Relaxed crystal structures

Rb2Tl2V2O7 (P-3m1), relaxed in r2SCAN:
{"group": "P-3m1", "cell": {"a": 5.96, "c": 7.917}, "sites": [["Rb", "2d", "1/3", "2/3", 0.4115], ["Tl", "2d", "1/3", "2/3", 0.91], ["V", "2c", 0, 0, 0.2274], ["O", "1a", 0, 0, 0], ["O", "6i", 0.1551, 0.8449, 0.7046]]}

RbNaPbO3 (C2/c), relaxed in r2SCAN:
{"group": "C2/c", "cell": {"a": 6.023, "b": 11.782, "c": 5.924, "beta": 99.92}, "sites": [["Rb", "4e", 0, 0.241, 0.25], ["Na", "4e", 0, 0.9267, 0.25], ["Pb", "4e", 0, 0.5625, 0.25], ["O", "4e", 0, 0.7347, 0.25], ["O", "8f", 0.229, 0.4671, 0.495]]}

Rb5DyO4 (Pmmn), relaxed in r2SCAN:
{"group": "Pmmn", "origin": 2, "cell": {"a": 8.488, "b": 8.978, "c": 6.59}, "sites": [["Rb", "2a", 0.25, 0.25, 0.166], ["Rb", "8g", 0.0149, 0.5604, 0.2598], ["Dy", "2b", 0.25, 0.75, 0.786], ["O", "4e", 0.25, 0.546, 0.9623], ["O", "4f", 0.5334, 0.25, 0.3861]]}

Rb5DyO4 (Pbca), relaxed in r2SCAN:
{"group": "Pbca", "cell": {"a": 12.544, "b": 12.281, "c": 12.879}, "sites": [["Dy", "8c", 0.153, 0.1086, 0.1336], ["Rb", "8c", 0.1207, 0.3947, 0.1701], ["Rb", "8c", 0.1158, 0.1384, 0.4063], ["Rb", "8c", 0.8792, 0.0749, 0.1388], ["Rb", "8c", 0.105, 0.8209, 0.113], ["Rb", "8c", 0.3454, 0.3549, 0.3813], ["O", "8c", 0.2456, 0.0056, 0.0295], ["O", "8c", 0.0369, 0.216, 0.0606], ["O", "8c", 0.0673, 0.0002, 0.2355], ["O", "8c", 0.2436, 0.2103, 0.2375]]}

Rb2BaNb2O7 (I4/mmm), relaxed in r2SCAN:
{"group": "I4/mmm", "cell": {"a": 4.047, "c": 22.659}, "sites": [["Rb", "4e", 0, 0, 0.3082], ["Ba", "2b", 0, 0, 0.5], ["Nb", "4e", 0, 0, 0.0953], ["O", "2a", 0, 0, 0], ["O", "4e", 0, 0, 0.1763], ["O", "8g", 0, 0.5, 0.0885]]}
